Relaxed point defects in Pb3TiO5 (P21)

Each is one defect in a periodic cell, named by the atoms that it adds and removes. Nearby atoms may have rearranged, and its site needn't be the most stable one. Unless it was free, the lattice is the bulk crystal's, which may come from another functional.

Li in place of one Pb atom (LiO40Pb23Ti8, atomic moments summing to 0.8 μB), loosely relaxed in r2SCAN:
72
Lattice="-0.6707 0 11.2791 10.5827 0 5.5965 -0.3353 10.5599 5.6396" pbc="T T T"
Pb 2.697 0.155 2.548
O 1.512 3.732 4.514
Pb 4.951 5.229 5.545
O 2.846 6.379 5.472
Pb -0.209 10.534 5.699
O 1.941 1.044 5.877
O 7.337 1.145 5.875
Ti 2.231 2.836 5.916
Ti 7.686 2.918 5.876
O 4.008 3.235 6.201
O 3.264 9.009 6.86
O 1.304 3.537 7.343
O 6.742 3.689 7.284
Li 10.442 3.319 7.906
O 0.279 10.066 7.886
Pb 2.407 0.099 8.202
Pb 7.888 0.127 8.157
Pb 4.997 2.785 8.433
Pb 4.905 8.08 8.421
Pb -0.464 2.769 8.542
Pb 2.044 5.367 8.721
Pb 7.608 5.266 8.771
O 9.612 4.624 8.977
O 4.114 4.701 9.057
O 3.168 8.888 9.609
O 8.618 8.936 9.581
O 6.645 3.703 10.045
O 1.159 3.737 10.1
O 0.47 8.533 10.721
O 5.929 8.557 10.668
O 8.02 6.366 10.847
O 2.559 6.379 11.032
Ti 2.243 8.158 11.014
Ti 7.692 8.17 10.952
Pb 10.238 5.004 11.106
Pb 4.653 5.188 11.223
Pb -0.533 10.515 11.321
Pb 4.888 10.502 11.332
O 1.588 1.047 11.463
O 6.996 1.074 11.456
Ti 7.349 2.839 11.519
Ti 1.88 2.845 11.553
O 3.663 3.228 11.831
O 9.12 3.17 11.851
O 2.953 8.995 12.491
O 8.36 8.957 12.46
O 6.433 3.575 12.92
O 0.983 3.491 12.971
O -0.016 10.039 13.52
O 5.46 10.029 13.505
Pb 7.507 0.123 13.773
Pb 10.044 8.08 14.044
Pb 4.659 2.767 14.097
Pb 4.585 8.061 14.079
Pb 1.649 5.253 14.317
Pb 7.188 5.385 14.34
O 9.271 4.758 14.646
O 3.765 4.711 14.664
O 8.279 8.877 15.223
O 2.812 8.846 15.254
O 6.311 3.737 15.67
O 5.575 8.533 16.347
O 0.104 8.55 16.38
Ti 7.351 8.164 16.631
O 7.671 6.382 16.656
Ti 1.875 8.15 16.673
Pb 9.811 5.221 16.81
Pb 4.529 10.483 16.942
O 8.775 3.276 17.416
O 8.057 9.007 18.104
O 5.089 10.027 19.122
Pb 9.712 8.09 19.711

Li in place of one Pb atom (LiO40Pb23Ti8, charge +3), loosely relaxed in r2SCAN:
72
Lattice="-0.6707 0 11.2791 10.5827 0 5.5965 -0.3353 10.5599 5.6396" pbc="T T T"
Pb 2.582 0.364 2.508
O 2.609 3.504 4.121
O 0.736 8.465 5.368
Pb -0.313 10.492 5.686
Ti 7.631 2.905 5.799
Pb 5.156 5.043 5.816
O 7.338 1.153 5.858
Ti 2.434 2.83 5.922
O 1.904 1.149 6.05
O 4.116 3.053 6.485
O 2.744 6.465 6.704
O 1.368 3.88 7.071
O 6.741 3.667 7.231
O 0.193 10.165 7.897
Pb 10.393 2.895 8.092
Pb 7.81 0.009 8.269
Pb -0.362 2.839 8.339
Pb -0.499 8.121 8.375
Pb 4.864 8.284 8.431
Pb 2.376 5.274 8.462
Pb 5.203 2.606 8.569
Pb 7.541 5.487 8.66
O 4.329 4.668 8.903
O 9.596 4.755 8.994
O 8.593 8.864 9.577
O 3.18 9.262 9.631
O 1.326 3.903 9.801
O 6.661 3.825 10.057
O 2.616 6.501 10.223
O 0.491 8.614 10.62
O 5.885 8.575 10.698
Ti 2.25 8.235 10.812
O 7.928 6.38 11.029
Ti 7.647 8.185 10.991
Pb 4.822 5.22 11.095
Pb 10.023 5.339 11.162
O 7.074 1.125 11.371
Ti 1.834 3.124 11.437
Pb -0.592 10.466 11.381
O 1.405 1.397 11.5
Ti 7.38 2.893 11.491
Pb 4.851 10.468 11.452
O 9.134 3.318 11.811
O 3.578 3.464 11.937
O 8.378 9.027 12.448
O 2.888 8.722 12.465
O 0.796 3.994 12.682
O 6.386 3.571 12.884
O -0.035 9.933 13.546
O 5.375 9.872 13.617
Pb 7.605 0.093 13.752
Pb 2.07 10.357 13.927
Pb 4.661 2.623 14.018
Li 1.801 4.804 13.975
Pb 4.529 7.905 14.193
Pb 7.163 5.382 14.263
O 9.209 4.695 14.583
O 3.162 4.293 15.162
O 8.251 8.763 15.213
O 2.624 8.329 15.382
O 6.073 3.771 15.668
O 5.54 8.508 16.407
Ti 7.31 8.092 16.639
Pb 9.743 5.369 16.687
O 7.518 6.29 16.658
Pb 4.581 10.507 16.9
Ti 1.795 8.079 16.991
O 8.735 3.343 17.345
O 8.092 8.914 18.095
O 2.54 9.333 18.071
O 5.128 10.225 19.1
Pb 9.69 7.999 19.718

Li in place of one Pb atom (LiO40Pb23Ti8, charge +2, atomic moments summing to 0.9 μB), loosely relaxed in r2SCAN:
72
Lattice="-0.6707 0 11.2791 10.5827 0 5.5965 -0.3353 10.5599 5.6396" pbc="T T T"
Pb 0.031 0.014 0.123
Pb 2.644 0.159 2.59
Pb -0.102 2.857 2.807
O 1.45 3.665 4.491
O 2.934 6.405 5.084
O 1.946 1.011 5.786
O 7.337 1.118 5.833
Ti 7.637 2.881 5.821
Pb 5.287 5.096 5.814
Ti 2.256 2.813 5.876
O 4.042 3.229 6.133
O 3.243 9.074 6.82
O 6.741 3.648 7.24
O 1.396 3.476 7.351
O 0.259 10.018 7.92
Pb 2.333 0.153 8.057
Pb 7.866 0.032 8.237
Pb 5.009 8.277 8.41
Pb 5.062 2.733 8.482
Pb -0.428 2.766 8.508
Pb 2.125 5.361 8.707
Pb 7.536 5.442 8.84
O 4.203 4.69 9.045
O 9.607 4.783 9.028
O 3.223 8.926 9.613
O 8.678 8.875 9.572
O 6.68 3.682 10.086
O 1.165 3.82 10.106
O 0.516 8.464 10.644
O 5.964 8.559 10.665
O 2.648 6.352 10.91
O 8.043 6.382 11.025
Ti 2.284 8.121 10.969
Ti 7.736 8.163 10.975
O 7.18 0.942 11.235
Pb 10.248 5.108 11.187
Pb 4.706 5.191 11.197
Pb -0.508 10.441 11.199
Ti 7.463 2.721 11.447
Pb 4.903 10.455 11.374
Ti 1.843 3.043 11.647
O 1.444 1.289 11.691
O 9.219 3.138 11.736
O 3.66 3.295 11.995
O 8.434 9.016 12.444
O 2.934 8.912 12.511
O 6.583 3.198 12.996
O 0.897 3.887 12.962
O -0.065 10.012 13.405
O 5.455 9.888 13.559
Pb 7.697 0.049 13.691
Pb 4.799 2.377 13.989
Pb 10.045 8.006 14.002
Pb -0.822 8.035 14.077
Pb 4.455 8.009 14.135
Pb 7.165 5.306 14.248
Li 1.597 4.786 14.483
O 9.23 4.732 14.583
O 3.003 5.947 15.226
O 8.24 8.773 15.192
O 2.814 9.017 15.26
O 6.053 3.771 15.692
O 5.497 8.498 16.367
O 0.152 8.665 16.366
O 7.479 6.266 16.498
Ti 7.279 8.058 16.587
Ti 1.886 8.3 16.62
Pb 9.773 5.224 16.791
Pb 4.624 10.552 16.84
O 8.739 3.261 17.298
O 7.997 8.782 18.107
O 5.082 10.399 19.155

Na in place of one Pb atom (NaO40Pb23Ti8, charge -1), loosely relaxed in r2SCAN:
72
Lattice="-0.6707 0 11.2791 10.5827 0 5.5965 -0.3353 10.5599 5.6396" pbc="T T T"
Pb 2.592 0.159 2.427
Pb -0.106 2.736 2.772
O 1.534 3.688 4.404
O 0.812 8.269 5.047
O 2.958 6.281 5.449
Pb 5.037 5.158 5.568
Na -0.117 10.282 5.658
O 7.42 1.046 5.791
Ti 7.724 2.824 5.834
O 1.879 1.101 5.917
Ti 2.229 2.867 5.896
O 4.014 3.204 6.183
O 3.185 8.993 6.835
O 6.796 3.522 7.253
O 1.307 3.632 7.284
O 0.184 10.115 7.985
Pb 7.892 0.096 8.166
Pb 2.383 0.088 8.254
Pb 4.839 8.117 8.425
Pb -0.442 2.806 8.471
Pb 5.021 2.772 8.458
Pb 7.55 5.394 8.612
Pb 2.08 5.428 8.676
O 4.149 4.744 8.991
O 9.608 4.709 8.967
O 3.123 8.968 9.614
O 8.729 9.141 9.726
O 1.174 3.792 10.03
O 6.655 3.773 10.01
O 5.936 8.598 10.634
O 8.072 6.473 10.831
O 0.456 8.519 10.798
O 2.593 6.416 10.997
Ti 2.24 8.192 11.019
Ti 7.711 8.241 10.973
Pb 10.144 5.216 11.13
Pb 4.688 5.209 11.166
Pb 4.884 10.519 11.314
O 1.513 1.14 11.398
O 6.969 1.138 11.441
Pb -0.565 10.463 11.376
Ti 1.879 2.88 11.476
Ti 7.338 2.902 11.482
O 3.675 3.241 11.76
O 9.109 3.26 11.797
O 2.966 9.031 12.487
O 8.241 8.871 12.593
O 0.992 3.597 12.921
O 6.415 3.651 12.879
O 5.429 10.067 13.511
O -0.008 9.986 13.554
Pb 7.483 0.161 13.815
Pb 4.66 2.776 14.019
Pb 10.045 8.133 14.03
Pb 4.597 8.082 14.053
Pb 1.732 5.359 14.369
Pb 7.181 5.393 14.37
O 3.814 4.714 14.661
O 9.257 4.753 14.65
O 2.808 8.815 15.232
O 8.303 8.91 15.318
O 6.338 3.674 15.649
O 5.565 8.526 16.334
Ti 1.888 8.057 16.643
O 7.669 6.379 16.698
Ti 7.335 8.165 16.677
Pb 9.82 5.226 16.82
Pb 4.527 10.475 16.948
O 8.822 3.234 17.395
O 7.961 9.016 18.172
O 5.073 10.045 19.119
Pb 9.673 8.079 19.804

Na in place of one Pb atom (NaO40Pb23Ti8, charge +1), loosely relaxed in r2SCAN:
72
Lattice="-0.6707 0 11.2791 10.5827 0 5.5965 -0.3353 10.5599 5.6396" pbc="T T T"
Pb 2.729 0.201 2.601
Pb -0.079 2.824 2.774
O 1.36 3.513 4.519
O 0.725 8.534 5.174
O 2.778 6.337 5.581
Ti 7.641 2.936 5.786
Pb 4.947 5.378 5.775
Pb -0.218 10.553 5.767
O 2.059 0.891 5.855
O 7.257 1.16 5.919
Ti 2.253 2.725 5.865
O 4.01 3.307 5.967
O 3.181 9.013 6.939
O 6.74 3.768 7.164
O 1.393 3.31 7.371
O 0.317 10.094 7.963
Pb 2.391 0.037 8.146
Pb 5.074 2.798 8.3
Pb -0.471 8.077 8.432
Pb 4.888 8.099 8.448
Pb -0.507 2.748 8.521
Pb 2.004 5.29 8.564
Pb 7.582 5.454 8.685
O 4.152 4.724 8.809
O 9.629 4.762 8.993
O 8.661 8.944 9.566
O 3.246 8.987 9.744
O 6.649 3.733 9.956
O 1.105 3.734 10.076
O 5.997 8.552 10.617
O 0.492 8.498 10.723
O 2.55 6.348 10.774
Pb 4.71 5.269 10.974
O 8.098 6.417 10.988
Ti 2.257 8.093 11.01
Ti 7.766 8.183 10.968
Pb 10.183 5.087 11.184
Pb -0.495 10.468 11.29
O 6.913 1.106 11.44
Pb 4.89 10.368 11.368
Ti 7.283 2.885 11.466
O 1.579 1.194 11.637
Ti 1.867 2.988 11.571
O 3.667 3.383 11.719
O 9.052 3.189 11.803
O 8.461 9.056 12.448
O 2.947 8.657 12.655
O 6.351 3.703 12.826
O 0.974 3.779 12.951
O 5.477 9.526 13.506
O -0.023 10.033 13.493
Pb 7.498 0.113 13.74
Pb 7.469 10.546 13.848
Pb 4.538 3.389 14.038
Pb 7.288 5.486 14.282
Pb 4.385 7.927 14.292
O 4.109 5.851 14.483
O 9.335 4.789 14.571
Na 1.709 5.227 14.644
O 8.302 8.825 15.227
O 2.742 8.767 15.347
O 6.307 3.797 15.569
O 5.497 8.406 16.243
O 7.65 6.362 16.633
Ti 7.326 8.114 16.606
Pb 9.866 5.195 16.799
Ti 1.791 8.106 16.796
Pb 4.504 10.507 16.958
O 8.752 3.266 17.307
O 7.996 8.955 18.091
O 5.046 10.074 19.1
Pb 9.703 8.088 19.704

Na in place of one Pb atom (NaO40Pb23Ti8, atomic moments summing to 0.8 μB), loosely relaxed in r2SCAN:
72
Lattice="-0.6707 0 11.2791 10.5827 0 5.5965 -0.3353 10.5599 5.6396" pbc="T T T"
Pb 2.589 0.091 2.393
Pb -0.119 2.767 2.793
O 1.528 3.699 4.419
O 0.804 8.285 5.045
O 2.953 6.297 5.433
Pb 5.038 5.172 5.58
Na -0.148 10.282 5.688
O 7.431 1.047 5.845
O 1.898 1.086 5.902
Ti 7.723 2.832 5.854
Ti 2.227 2.864 5.901
O 4.007 3.218 6.191
O 3.192 8.972 6.848
O 6.798 3.539 7.267
O 1.303 3.602 7.298
O 0.21 10.058 8.007
Pb 2.371 0.08 8.22
Pb 7.872 0.098 8.172
Pb 4.854 8.113 8.433
Pb -0.468 2.808 8.475
Pb 5.017 2.784 8.454
Pb 7.544 5.405 8.629
Pb 2.071 5.408 8.686
O 9.616 4.74 8.972
O 4.15 4.753 8.999
O 3.141 9.012 9.599
O 8.721 9.144 9.694
O 6.655 3.775 10.028
O 1.177 3.762 10.051
O 5.945 8.602 10.633
O 8.082 6.492 10.844
O 0.463 8.504 10.762
O 2.615 6.44 10.97
Ti 2.247 8.205 11.001
Ti 7.723 8.256 10.968
Pb 10.147 5.224 11.147
Pb 4.702 5.211 11.176
Pb -0.555 10.466 11.343
Pb 4.908 10.528 11.326
O 6.994 1.113 11.429
O 1.537 1.11 11.489
Ti 1.88 2.876 11.507
Ti 7.34 2.889 11.486
O 3.665 3.252 11.784
O 9.105 3.264 11.801
O 2.959 9.031 12.482
O 8.297 8.908 12.575
O 0.992 3.6 12.94
O 6.411 3.605 12.896
O -0.007 9.977 13.518
O 5.435 10.04 13.51
Pb 7.485 0.154 13.781
Pb 4.641 2.786 14.042
Pb 10.005 8.086 14.033
Pb 4.581 8.071 14.054
Pb 1.729 5.377 14.379
Pb 7.163 5.375 14.371
O 9.264 4.777 14.646
O 3.82 4.733 14.666
O 2.803 8.836 15.231
O 8.301 8.885 15.299
O 6.328 3.657 15.658
O 5.565 8.514 16.323
Ti 1.88 8.068 16.634
O 7.661 6.365 16.692
Ti 7.332 8.147 16.668
Pb 9.817 5.23 16.832
Pb 4.549 10.481 16.917
O 8.82 3.246 17.407
O 7.968 8.999 18.163
O 5.085 10.022 19.092
Pb 9.665 8.081 19.788

Sn in place of one Ti atom (O40Pb24SnTi7, charge +2), loosely relaxed in r2SCAN:
72
Lattice="-0.6707 0 11.2791 10.5827 0 5.5965 -0.3353 10.5599 5.6396" pbc="T T T"
Pb 0.192 2.747 2.46
O 1.605 3.656 4.271
O 0.724 8.394 5.184
Pb 5.007 5.146 5.576
O 2.948 6.375 5.609
O 7.474 0.921 5.836
Ti 7.715 2.727 5.82
Ti 2.161 2.866 5.821
O 1.827 1.083 5.85
O 3.87 3.303 6.339
O 3.194 9.065 6.886
O 1.129 3.721 7.095
O 6.779 3.419 7.239
O 0.275 9.877 8.02
Pb 2.048 5.542 8.108
Pb 2.329 0.114 8.151
Pb 7.861 0.027 8.272
Pb 7.631 5.252 8.305
Pb 4.903 8.035 8.412
Pb 2.325 10.469 8.502
Pb 4.856 2.738 8.579
O 9.63 4.529 8.806
O 3.694 4.592 9.393
O 3.026 8.597 9.646
O 8.635 8.894 9.682
O 0.867 4.325 9.766
O 6.584 3.79 9.995
O 5.88 8.452 10.752
O 0.443 8.362 10.891
O 3.121 2.231 10.979
Sn 2.358 4.156 11.049
Pb 10.067 5.095 10.973
O 7.821 6.302 10.986
Ti 7.655 8.104 11.006
Pb 5.423 5.43 11.184
Ti 2.197 7.969 11.167
Pb 10.13 10.219 11.419
Pb -0.599 10.406 11.359
Pb 4.956 10.458 11.367
Ti 7.274 2.889 11.491
O 2.557 6.172 11.502
O 6.922 1.132 11.569
O 9.042 3.214 11.748
O 4.097 3.162 11.765
O 8.446 8.922 12.484
O 2.883 9.001 12.496
O 1.237 3.882 12.693
O 6.358 3.803 12.828
O -0.084 10.022 13.542
O 5.438 10.015 13.539
Pb 7.47 0.116 13.843
Pb 4.63 2.739 14.101
Pb 9.992 2.962 14.078
Pb 9.984 7.908 14.178
Pb 4.506 8.075 14.171
Pb 1.765 5.45 14.306
Pb 6.953 5.441 14.485
O 9.014 4.885 14.592
O 3.812 4.709 14.688
O 8.165 8.689 15.27
O 2.701 8.901 15.293
O 6.285 3.546 15.635
O 5.467 8.492 16.425
Ti 1.853 8.13 16.72
Ti 7.22 8.09 16.733
Pb 9.689 5.286 16.769
O 7.418 6.295 16.88
Pb 4.453 10.495 17.051
O 8.801 3.213 17.283
O 7.969 8.983 18.161
O 5.03 10.019 19.268
Pb 9.669 8.05 19.68

Sn in place of one Ti atom (O40Pb24SnTi7, charge +4), loosely relaxed in r2SCAN:
72
Lattice="-0.6707 0 11.2791 10.5827 0 5.5965 -0.3353 10.5599 5.6396" pbc="T T T"
Pb 0.154 2.74 2.452
Pb 2.676 0.021 2.993
O 1.559 3.665 4.297
O 3.055 6.603 5.406
Pb 4.988 5.268 5.548
O 7.485 0.949 5.755
O 1.997 1.058 5.751
Ti 7.71 2.758 5.759
Ti 2.105 2.87 5.824
O 3.626 3.668 6.607
O 0.892 3.502 7.034
O 3.28 9.09 7.014
O 6.71 3.461 7.144
Pb 2.147 5.206 8.047
O 0.341 9.925 7.995
Pb 2.318 0.246 8.092
Pb 7.903 0.026 8.226
Pb 7.659 5.293 8.22
Pb 4.957 2.743 8.55
Pb -0.501 7.942 8.532
Pb 4.821 7.966 8.55
O 9.602 4.512 8.807
O 3.777 4.495 9.6
O 8.683 8.968 9.606
O 0.977 4.044 9.744
O 3.074 8.658 9.814
O 6.571 3.844 9.932
O 5.945 8.536 10.712
O 7.805 6.369 10.919
O 0.425 8.37 10.882
Pb 9.92 4.956 11.022
Ti 7.72 8.183 10.951
Sn 2.395 4.107 11.113
Pb 5.495 5.595 11.141
Ti 2.156 7.949 11.246
Pb -0.571 10.438 11.297
Pb 5.011 10.516 11.335
O 6.473 1.087 11.42
Ti 7.038 2.852 11.422
Pb 10.206 10.346 11.428
O 2.504 6.134 11.514
O 3.797 2.599 11.595
O 3.196 1.268 11.761
O 8.787 3.064 11.759
O 8.526 8.967 12.427
O 1.281 3.799 12.728
O 6.133 3.87 12.682
O 2.714 8.891 12.708
O 5.482 9.997 13.471
O -0.098 10.162 13.498
Pb 7.518 0.083 13.829
Pb 4.606 2.77 14.093
Pb 9.874 2.851 14.134
Pb -0.8 8.141 14.06
Pb 4.479 8.159 14.178
Pb 1.707 5.454 14.32
Pb 7.002 5.456 14.448
O 9.074 4.886 14.536
O 3.749 4.693 14.728
O 8.206 8.705 15.199
O 6.349 3.54 15.527
O 3.046 9.35 15.563
O 0.203 8.615 16.328
O 5.516 8.606 16.464
Pb 9.739 5.274 16.693
Ti 7.305 8.143 16.685
Ti 1.956 8.33 16.732
O 7.483 6.346 16.812
Pb 4.424 10.297 17.209
O 8.783 3.256 17.277
O 8.071 9.053 18.069
O 5.058 9.932 19.249

Sn in place of one Ti atom (O40Pb24SnTi7, charge -2), loosely relaxed in r2SCAN:
72
Lattice="-0.6707 0 11.2791 10.5827 0 5.5965 -0.3353 10.5599 5.6396" pbc="T T T"
Pb 2.676 0.113 2.808
Pb -0.079 2.858 2.915
O 1.516 3.898 4.563
O 0.786 8.447 5.113
O 1.891 1.127 5.496
O 3.015 6.473 5.547
Pb 5.066 5.169 5.565
O 7.359 1.072 5.85
Ti 7.721 2.844 5.894
Ti 2.243 2.851 5.893
O 4.03 3.198 6.161
O 3.252 9.156 6.844
O 6.791 3.565 7.304
O 1.402 3.331 7.451
O 0.307 10.036 7.859
Pb 7.863 0.095 8.158
Pb 4.936 8.091 8.32
Pb 2.369 0.224 8.372
Pb 4.991 2.802 8.477
Pb 7.519 5.406 8.691
Pb -0.326 2.653 8.795
Pb 1.991 5.291 8.788
O 4.135 4.782 8.992
O 9.61 4.824 9.037
O 3.178 8.684 9.577
O 8.693 8.957 9.659
O 6.622 3.76 10.039
O 1.271 0.994 10.2
O 1.122 3.753 10.254
O 5.936 8.555 10.604
O 0.493 8.573 10.691
O 8.001 6.387 10.97
Ti 2.245 8.062 11.021
Ti 7.685 8.165 10.983
O 2.435 6.266 11.089
Pb 4.656 5.227 11.189
Pb 10.103 5.193 11.246
Pb 4.851 0.019 11.332
Pb 4.839 10.436 11.348
Pb -0.507 10.533 11.31
Pb -0.567 5.13 11.352
O 7.013 1.099 11.486
Ti 7.353 2.888 11.493
O 9.126 3.209 11.627
Sn 1.908 2.455 11.728
O 3.834 3.248 11.752
O 3.053 8.855 12.431
O 8.286 8.911 12.532
O 6.511 3.622 12.944
O 0.855 3.857 13.012
O 0.012 10.017 13.447
O 5.45 10.003 13.501
Pb 7.503 0.165 13.786
Pb 4.671 2.808 13.996
Pb 4.554 8.067 14.103
Pb 10.033 8.074 14.083
Pb 7.308 5.386 14.439
Pb 1.727 5.474 14.383
O 3.787 4.734 14.68
O 9.364 4.731 14.748
O 2.785 8.93 15.24
O 8.279 8.879 15.28
O 6.366 3.711 15.711
O 5.526 8.621 16.392
O 7.498 6.416 16.718
Ti 1.911 8.206 16.695
Ti 7.29 8.185 16.673
Pb -0.895 10.436 16.9
O 8.831 3.187 17.476
O 7.976 8.981 18.186
O 5.064 10.12 19.144
Pb 9.681 8.085 19.639

Sn in place of one Ti atom (O40Pb24SnTi7, charge -1, atomic moments summing to 0.7 μB), loosely relaxed in r2SCAN:
72
Lattice="-0.6707 0 11.2791 10.5827 0 5.5965 -0.3353 10.5599 5.6396" pbc="T T T"
Pb 2.712 0.091 2.504
Pb -0.032 2.735 2.738
O 1.541 3.711 4.385
O 0.742 8.47 5.104
O 2.868 6.364 5.383
Pb 4.984 5.206 5.586
Pb -0.219 10.464 5.696
O 7.354 1.076 5.796
O 1.855 1.136 5.924
Ti 2.204 2.905 5.9
Ti 7.69 2.854 5.873
O 3.978 3.252 6.228
O 3.267 8.919 6.875
O 6.788 3.53 7.317
O 1.268 3.704 7.26
O 0.282 10 7.896
Pb 7.851 0.106 8.142
Pb 2.369 0.134 8.247
Pb 4.91 8.057 8.425
Pb 4.973 2.8 8.521
Pb -0.5 2.891 8.46
Pb 7.555 5.362 8.644
Pb 2.069 5.489 8.686
O 9.639 4.699 8.918
O 4.148 4.799 9.028
O 3.153 8.849 9.62
O 8.576 8.89 9.578
O 0.989 3.963 10
O 6.626 3.776 10.066
O 5.893 8.529 10.731
O 0.445 8.534 10.753
O 8.012 6.373 10.96
Ti 7.67 8.144 10.985
Ti 2.225 8.156 11.033
Pb 10.178 5.197 11.09
O 2.551 6.38 11.079
Sn 2.083 2.737 11.236
Pb 4.755 5.29 11.199
Pb 4.871 10.493 11.319
Pb -0.573 10.497 11.366
O 1.606 0.778 11.495
O 7.012 1.116 11.472
Ti 7.363 2.893 11.509
O 9.149 3.25 11.713
O 3.915 3.323 11.909
O 2.926 9.025 12.492
O 8.359 8.956 12.481
O 1.103 3.47 12.878
O 6.554 3.585 12.993
O 5.42 10.044 13.507
O -0.048 10.035 13.555
Pb 7.498 0.135 13.814
Pb 4.705 2.779 14.082
Pb 10.005 8.05 14.072
Pb 4.542 8.081 14.073
Pb 1.761 5.293 14.219
Pb 7.119 5.439 14.383
O 9.195 4.837 14.64
O 3.83 4.724 14.701
O 8.251 8.889 15.235
O 2.779 8.874 15.255
O 6.305 3.758 15.73
O 5.546 8.544 16.344
Ti 7.32 8.175 16.646
O 7.616 6.406 16.694
Ti 1.863 8.13 16.661
Pb 9.833 5.199 16.832
Pb 4.541 10.501 16.959
O 8.806 3.216 17.396
O 8.037 9.03 18.113
O 5.082 10.031 19.136
Pb 9.671 8.068 19.695

Sn in place of one Ti atom (O40Pb24SnTi7, charge +1, atomic moments summing to 0.8 μB), loosely relaxed in r2SCAN:
72
Lattice="-0.6707 0 11.2791 10.5827 0 5.5965 -0.3353 10.5599 5.6396" pbc="T T T"
Pb 2.773 0.189 2.435
Pb 0.003 2.807 2.75
O 1.696 3.675 4.317
O 2.907 6.382 5.452
O 7.378 1.069 5.741
Pb 5.009 5.288 5.752
O 1.977 1.131 5.885
Ti 7.708 2.837 5.887
Ti 2.227 2.911 5.908
O 3.908 3.409 6.533
O 3.285 9.018 6.816
O 1.104 3.616 7.173
O 6.814 3.485 7.348
O 0.363 10.087 7.767
Pb 7.939 0.091 8.072
Pb 2.418 0.097 8.175
Pb -0.445 8.102 8.369
Pb 5.085 2.494 8.505
Pb 4.87 8.061 8.467
Pb 2.174 5.209 8.629
Pb 7.526 5.348 8.672
O 9.584 4.673 8.99
O 8.618 8.825 9.495
O 3.164 8.99 9.587
O 3.502 3.763 9.772
O 0.825 3.915 9.929
O 6.458 3.782 10.065
O 5.932 8.541 10.682
O 0.472 8.58 10.676
O 2.546 6.396 10.863
Ti 7.712 8.15 10.938
Ti 2.24 8.178 10.949
O 7.999 6.366 10.98
Pb 10.115 5.251 11.134
O 1.702 1.115 11.339
Sn 2.063 3.052 11.258
Pb 4.688 5.139 11.339
Pb -0.517 10.533 11.311
Pb 4.897 10.477 11.275
O 6.964 1.176 11.505
Ti 7.256 2.946 11.524
O 9.024 3.342 11.747
O 3.582 3.533 12.438
O 8.46 8.992 12.39
O 2.95 8.968 12.457
O 0.803 3.899 12.688
O 6.37 3.684 12.959
O 5.481 10.049 13.47
O -0.001 10.05 13.493
Pb 7.507 0.088 13.799
Pb 9.928 2.84 13.971
Pb -0.829 8.068 14.039
Pb 4.617 8.084 14.011
Pb 4.72 2.778 14.3
Pb 1.9 5.382 14.345
Pb 7.073 5.476 14.411
O 9.15 4.86 14.584
O 3.932 4.752 14.932
O 8.336 8.861 15.141
O 2.881 8.856 15.235
O 6.379 3.787 15.76
O 0.157 8.548 16.285
O 5.654 8.525 16.291
Ti 1.92 8.155 16.63
Ti 7.428 8.192 16.581
O 7.745 6.388 16.667
Pb 9.809 5.097 16.767
Pb 4.566 10.429 16.943
Pb -0.801 10.551 16.864
O 8.822 3.201 17.404
O 8.123 9.073 18.021
O 5.112 9.946 19.105

Sn in place of one Ti atom (O40Pb24SnTi7, charge +3, atomic moments summing to 0.9 μB), loosely relaxed in r2SCAN:
72
Lattice="-0.6707 0 11.2791 10.5827 0 5.5965 -0.3353 10.5599 5.6396" pbc="T T T"
Pb 0.162 2.76 2.485
O 1.617 3.656 4.294
O 0.741 8.458 5.119
Pb 5.007 5.271 5.581
O 2.95 6.429 5.568
O 7.476 0.965 5.838
O 1.947 1.099 5.842
Ti 7.727 2.762 5.801
Ti 2.133 2.893 5.855
O 3.686 3.63 6.644
O 3.223 9.082 6.887
O 0.944 3.626 7.037
O 6.72 3.497 7.168
O 0.319 9.939 7.959
Pb 2.218 5.271 8.056
Pb 7.895 0.003 8.24
Pb 2.353 0.15 8.154
Pb 7.672 5.319 8.257
Pb 4.868 8.017 8.384
Pb -0.489 7.939 8.507
Pb 2.363 10.548 8.492
Pb 4.996 2.725 8.557
O 9.625 4.543 8.839
O 3.793 4.437 9.648
O 8.643 8.943 9.596
O 0.961 4.108 9.749
O 3.076 8.616 9.663
O 6.588 3.853 9.939
O 5.913 8.5 10.71
O 0.469 8.393 10.843
O 7.819 6.364 10.947
Ti 7.695 8.175 10.95
Pb 9.999 5.092 11.029
Sn 2.348 4.183 11.134
Pb 5.468 5.603 11.137
Ti 2.213 7.989 11.154
Pb -0.547 10.426 11.318
Pb 10.18 10.299 11.386
Pb 4.958 10.459 11.364
O 6.737 1.185 11.531
Ti 7.148 2.946 11.462
O 2.566 6.184 11.509
O 8.888 3.247 11.811
O 2.989 1.416 11.894
O 3.632 2.701 11.854
O 8.502 8.971 12.42
O 2.886 9.013 12.497
O 1.158 3.946 12.714
O 6.128 3.893 12.708
O 5.47 9.976 13.506
O -0.048 10.056 13.496
Pb 7.471 0.116 13.759
Pb 9.917 2.896 14.1
Pb 4.501 8.066 14.118
Pb 4.663 2.745 14.164
Pb 1.726 5.475 14.384
Pb 7.007 5.459 14.462
O 9.076 4.896 14.554
O 3.764 4.672 14.764
O 8.217 8.639 15.187
O 2.767 8.946 15.309
O 6.391 3.542 15.556
O 5.507 8.445 16.369
Pb 9.739 5.29 16.725
Ti 7.284 8.088 16.666
Ti 1.857 8.181 16.707
O 7.485 6.296 16.865
Pb 4.45 10.4 17.009
O 8.798 3.262 17.32
O 8.021 9.039 18.057
O 5.037 9.979 19.165
Pb 9.709 8.089 19.652
